Relaxed surfaces of Na2AgSb2 (C2/m)

Miller indices refer to the conventional cell with roughly a = 11.6 Å, b = 4.8 Å, c = 11.2 Å, beta = 118.0°. A slab's termination, or an adsorbate's site, needn't be the most stable one. Unless it was free, the lattice is the bulk crystal's, which may come from another functional.

A (10-1) slab (6 Ag, 12 Na and 12 Sb atoms), relaxed in r2SCAN+rVV10:
30
Lattice="4.7264 0 0 0 11.5571 0 0 0 27.9002" pbc="T T F"
Na 0 1.955 7.506
Sb 0 7.939 7.936
Sb 2.363 3.874 8.169
Ag 0 5.251 8.267
Na 2.363 9.988 8.552
Sb 2.363 1.45 9.703
Na 2.363 6.666 9.933
Ag 0 0.109 10.375
Sb 0 8.889 10.567
Na 0 3.509 10.831
Na 2.363 10.106 12.29
Ag 2.363 1.986 12.576
Sb 2.363 4.769 12.627
Sb 0 0.662 13.229
Na 0 6.937 13.189
Na 0 3.549 14.711
Sb 0 9.824 14.671
Sb 2.363 5.717 15.273
Ag 2.363 8.5 15.324
Na 2.363 0.38 15.61
Na 0 6.977 17.069
Sb 0 1.597 17.333
Ag 0 10.377 17.525
Na 2.363 3.82 17.968
Sb 2.363 9.036 18.197
Na 2.363 0.499 19.348
Ag 0 5.235 19.633
Sb 2.363 6.612 19.731
Sb 0 2.548 19.964
Na 0 8.531 20.395

A (10-1) slab (6 Ag, 12 Na and 12 Sb atoms), relaxed in r2SCAN+rVV10:
30
Lattice="4.7264 0 0 0 11.5571 0 0 0 30.677" pbc="T T F"
Na 0 9.657 7.96
Sb 2.363 11.227 9.213
Ag 2.363 8.517 9.708
Na 0 1.752 9.829
Sb 0 7.11 9.775
Sb 0 4.677 11.086
Na 0 9.951 11.469
Ag 2.363 3.364 11.781
Sb 2.363 0.582 11.9
Na 2.363 6.678 12.203
Na 0 1.764 13.646
Ag 0 5.143 13.956
Sb 0 7.93 14.019
Sb 2.363 3.844 14.645
Na 2.363 10.093 14.553
Sb 2.363 1.399 16.032
Na 2.363 6.707 16.124
Ag 0 0.1 16.721
Sb 0 8.871 16.658
Na 0 3.48 17.031
Na 2.363 10.122 18.474
Sb 2.363 4.661 18.777
Ag 2.363 1.879 18.896
Na 0 6.85 19.208
Sb 0 0.566 19.591
Na 0 3.491 20.848
Sb 0 9.691 20.902
Ag 2.363 8.283 20.969
Sb 2.363 5.573 21.464
Na 0 7.143 22.717

A (20-1) slab (6 Ag, 12 Na and 12 Sb atoms), relaxed in r2SCAN+rVV10:
30
Lattice="4.7264 0 0 2.3632 9.6861 0 0 0 30.0058" pbc="T T F"
Na 2.364 6.558 7.48
Sb 4.727 4.362 7.636
Na 4.728 1.192 7.891
Sb 4.728 8.662 8.388
Ag 2.364 3.463 8.762
Ag 4.727 6.264 9.777
Sb 2.365 1.063 10.246
Na 2.365 8.638 10.827
Sb 2.363 5.404 10.913
Na 4.727 3.074 10.998
Na 4.727 6.313 13.195
Sb 2.364 3.984 13.32
Na 2.363 0.743 13.482
Sb 2.363 8.268 14.112
Ag 4.727 3.11 14.474
Ag 2.362 5.903 15.531
Sb 4.726 0.745 15.894
Na 4.727 8.271 16.524
Sb 4.725 5.029 16.685
Na 2.363 2.7 16.811
Na 2.362 5.939 19.008
Sb 4.726 3.609 19.093
Na 4.725 0.375 19.179
Sb 4.725 7.95 19.76
Ag 2.363 2.749 20.229
Ag 4.726 5.55 21.244
Sb 2.362 0.351 21.618
Na 2.362 7.822 22.115
Sb 2.362 4.651 22.37
Na 4.725 2.455 22.526

A (001) slab (4 Ag, 8 Na and 8 Sb atoms), relaxed in r2SCAN+rVV10 with the first 10 atoms held:
20
Lattice="4.7264 0 0 2.3632 5.7643 0 0 0 32.1466" pbc="T T F"
Sb 4.726 1.407 12.818
Na 4.726 4.733 12.959
Na 2.363 2.162 14.926
Sb 2.363 5.488 15.067
Na 4.726 4.672 17.08
Ag 4.726 1.284 17.343
Sb 2.363 2.479 18.156
Sb 2.363 4.982 19.398
Ag 2.363 0.412 20.211
Na 4.726 2.789 20.475
Na 2.363 4.371 7.59
Sb 4.726 2.214 7.965
Ag 2.363 0.95 8.55
Sb 4.726 4.327 9.886
Ag 4.726 0.15 10.288
Na 2.363 2.525 11.087
Sb 2.363 1.973 22.478
Na 2.363 5.294 22.689
Sb 2.363 0.415 24.746
Na 4.726 2.768 24.69

A (31-1) slab (8 Ag, 16 Na and 16 Sb atoms), relaxed in r2SCAN+rVV10:
40
Lattice="9.1372 0 0 2.1903 9.7267 0 0 0 25.5566" pbc="T T F"
Sb 6.058 5.389 7.6
Na 3.119 6.384 7.715
Sb 6.708 1.001 7.952
Ag 8.613 6.124 8.014
Na 0.757 1 8.518
Na 6.704 8.425 8.553
Sb 1.233 4.09 8.741
Na 4.366 3.007 8.77
Sb 10.029 8.364 8.904
Ag 7.632 3.442 9.026
Ag 5.481 5.913 10.255
Sb 3.173 0.684 10.727
Sb 2.797 5.069 10.853
Na 8.766 6.188 10.955
Na 6.463 0.51 11.215
Na 3.016 8.209 11.444
Sb 6.697 3.732 11.71
Na 0.782 2.669 11.82
Sb 6.308 8.031 11.891
Ag 4.082 2.873 12.174
Ag 1.713 5.564 13.382
Sb 8.625 0.406 13.665
Na 5.014 5.768 13.736
Sb 8.236 4.705 13.847
Na 2.78 0.228 14.112
Na 8.47 7.927 14.341
Na 6.167 2.249 14.601
Sb 2.999 3.368 14.704
Sb 2.623 7.752 14.829
Ag 9.452 2.524 15.302
Ag 7.301 4.995 16.53
Sb 4.904 0.072 16.653
Sb 4.563 4.346 16.816
Na 1.43 5.43 16.787
Na 8.229 0.012 17.003
Na 5.038 7.437 17.039
Ag 6.32 2.313 17.542
Sb 8.226 7.436 17.604
Na 2.677 2.053 17.842
Sb 8.875 3.047 17.957
